Relaxed structures from a DFT study of the aqueous equilibrium [VOF4(H2O)]²⁻ + F⁻ ⇌ [VOF5]³⁻ + H2O

They can include metastable forms and fragments. Learned potentials proposed many of the starting structures.

A dissolved species (5 F, 1 O and 1 V atoms, charge -3, doublet), relaxed in B3LYP-D4 in a continuum of water:
7
pbc="F F F"
V -0.065 -0.089 0.13
F -0.591 -1.376 -1.256
F -1.693 0.945 -0.238
F 1.71 -0.925 0.196
F 0.607 1.398 1.223
F 0.723 0.985 -1.444
O -0.692 -0.938 1.389

A dissolved species with 12 outer waters (5 F, 24 H, 13 O and 1 V atoms, charge -3, doublet), relaxed in B3LYP-D4 in a continuum of water:
43
pbc="F F F"
V -0.439 -0.347 -0.776
F -1.974 0.198 -1.86
F 0.096 1.543 -0.626
F -1.707 0.149 0.819
F 0.887 -0.768 0.651
F -1.24 -2.116 -0.527
O 0.53 -0.731 -2.001
O 1.378 -3.256 1.663
H 1.341 -2.349 1.293
H 0.445 -3.388 1.942
O 2.649 1.97 -1.335
H 3.06 1.193 -0.891
H 1.696 1.875 -1.107
O 0.218 2.954 1.616
H 0.799 3.715 1.473
H 0.21 2.462 0.757
O 3.454 -0.363 -0.034
H 3.925 -0.207 0.799
H 2.524 -0.546 0.235
O 1.167 0.642 2.947
H 1.122 0.102 2.128
H 0.883 1.528 2.633
O -1.405 -3.117 2.024
H -1.402 -2.31 2.588
H -1.418 -2.759 1.108
O -3.129 2.619 -1.431
H -2.712 1.75 -1.622
H -2.984 2.73 -0.466
O 0.518 -4.145 -0.945
H 0.978 -4.01 -0.092
H -0.158 -3.434 -0.923
O -1.402 -0.606 3.299
H -0.504 -0.246 3.452
H -1.584 -0.3 2.373
O -2.604 2.557 1.353
H -2.322 1.623 1.171
H -1.749 2.993 1.538
O 2.752 1.462 -4.033
H 3.363 2.116 -4.4
H 2.732 1.656 -3.062
O -2.404 -1.179 -4.103
H -2.267 -0.666 -3.271
H -3.321 -0.994 -4.355

A dissolved species with 12 outer waters (5 F, 24 H, 13 O and 1 V atoms, charge -3, doublet), relaxed in B3LYP-D4 in a continuum of water:
43
pbc="F F F"
V -0.752 1.343 0.453
F -1.479 2.652 -0.786
F 1.005 2.17 0.261
F -1.039 2.777 1.865
F -0.084 0.28 1.952
F -2.566 0.817 0.911
O -0.483 0.166 -0.677
O -0.031 5.183 1.922
H 0.903 4.997 1.684
H -0.436 4.274 1.951
O 2.448 4.221 0.997
H 3.044 3.919 1.698
H 1.935 3.414 0.729
O 2.637 -0.392 -3.358
H 1.655 -0.488 -3.454
H 3.01 -1.147 -3.837
O 2.235 -3.159 0.658
H 1.891 -3.842 0.063
H 2.246 -2.327 0.114
O 0.132 -3.411 -2.46
H 1.063 -3.506 -2.206
H -0.336 -3.166 -1.622
O -3.676 -1.578 0.813
H -3.327 -0.655 0.883
H -2.971 -2.022 0.294
O -2.598 -2.829 3.101
H -1.657 -2.768 2.84
H -3.066 -2.382 2.361
O -1.254 -2.439 -0.331
H -1.018 -1.497 -0.515
H -0.858 -2.579 0.56
O 2.201 -0.78 -0.616
H 2.469 -0.697 -1.559
H 1.279 -0.444 -0.599
O -0.083 -0.729 -3.298
H -0.267 -0.33 -2.417
H -0.039 -1.694 -3.104
O -1.104 5.296 -0.696
H -1.249 4.323 -0.763
H -0.724 5.4 0.204
O 0.034 -2.347 2.162
H 0.046 -1.359 2.086
H 0.863 -2.664 1.733
